Relaxed structures from a DFT study of the Σ7 (41-50)[0001] symmetric tilt grain boundary in hcp Zr

They can include metastable forms and reference structures, such as a clean host or a free molecule. Learned potentials proposed many of the starting structures, and made any amorphous part.

The cleaved cell (Zr90, net moment 3.1 μB), relaxed in r2SCAN under constraints:
90
Lattice="5.154 0 0 0 14.8708 0 0 0 40.7595" pbc="T T F"
Zr 1.29 2.56 6.693
Zr 3.867 11.881 6.917
Zr 3.868 0.453 7.224
Zr 1.289 5.545 7.192
Zr 3.867 3.799 7.751
Zr 1.289 9.168 7.772
Zr 3.867 7.09 8.35
Zr 1.289 12.062 8.529
Zr 1.291 0.356 8.906
Zr 3.866 10.272 9.211
Zr 1.29 3.599 9.614
Zr 3.866 13.469 9.642
Zr 3.869 1.719 10.104
Zr 1.29 6.856 10.062
Zr 3.867 5.007 10.762
Zr 1.289 9.952 10.952
Zr 3.866 8.11 11.467
Zr 1.289 13.093 11.452
Zr 1.295 1.382 11.914
Zr 3.866 11.376 12.258
Zr 1.29 4.677 12.596
Zr 3.869 14.511 12.759
Zr 3.873 2.815 13.095
Zr 1.289 7.798 13.227
Zr 3.865 6.052 13.897
Zr 1.288 11.029 14.076
Zr 3.868 9.179 14.525
Zr 1.287 14.124 14.519
Zr 1.287 2.449 14.86
Zr 3.865 12.473 15.485
Zr 1.284 5.68 15.697
Zr 3.855 0.754 15.808
Zr 3.874 3.83 16.05
Zr 1.29 8.772 16.278
Zr 3.859 7.103 17.093
Zr 1.274 12.083 17.252
Zr 1.257 0.345 17.471
Zr 3.87 10.211 17.563
Zr 1.32 3.444 17.721
Zr 3.827 13.613 18.701
Zr 3.917 1.843 18.941
Zr 1.277 6.53 18.872
Zr 3.839 4.849 19.06
Zr 1.314 9.614 19.207
Zr 3.866 7.923 20.421
Zr 1.432 0.504 20.518
Zr 1.259 12.512 20.481
Zr 1.221 3.56 20.572
Zr 3.861 10.985 20.557
Zr 3.728 2.1 22.061
Zr 3.93 5.087 22.061
Zr 1.337 6.526 22.061
Zr 1.278 9.54 22.061
Zr 3.84 13.855 22.061
Zr 1.432 0.504 23.604
Zr 1.221 3.56 23.55
Zr 3.861 10.985 23.565
Zr 1.259 12.512 23.641
Zr 3.866 7.923 23.701
Zr 1.314 9.614 24.915
Zr 3.839 4.849 25.062
Zr 3.917 1.843 25.181
Zr 1.277 6.53 25.251
Zr 3.827 13.613 25.421
Zr 1.32 3.444 26.402
Zr 3.87 10.211 26.559
Zr 1.257 0.345 26.651
Zr 1.274 12.083 26.87
Zr 3.859 7.103 27.029
Zr 1.29 8.772 27.844
Zr 3.874 3.83 28.072
Zr 3.855 0.754 28.314
Zr 1.284 5.68 28.425
Zr 3.865 12.473 28.637
Zr 1.289 2.438 29.299
Zr 3.867 9.114 29.561
Zr 1.285 14.176 29.67
Zr 1.287 10.995 29.927
Zr 3.863 6.097 30.265
Zr 3.872 2.823 31
Zr 1.286 7.873 31.028
Zr 1.29 4.653 31.441
Zr 3.865 14.564 31.483
Zr 3.862 11.336 31.645
Zr 1.296 1.519 32.304
Zr 1.285 13.035 32.425
Zr 3.863 8.115 32.583
Zr 3.867 4.844 33.085
Zr 1.285 10.282 33.118
Zr 3.862 12.596 34.066
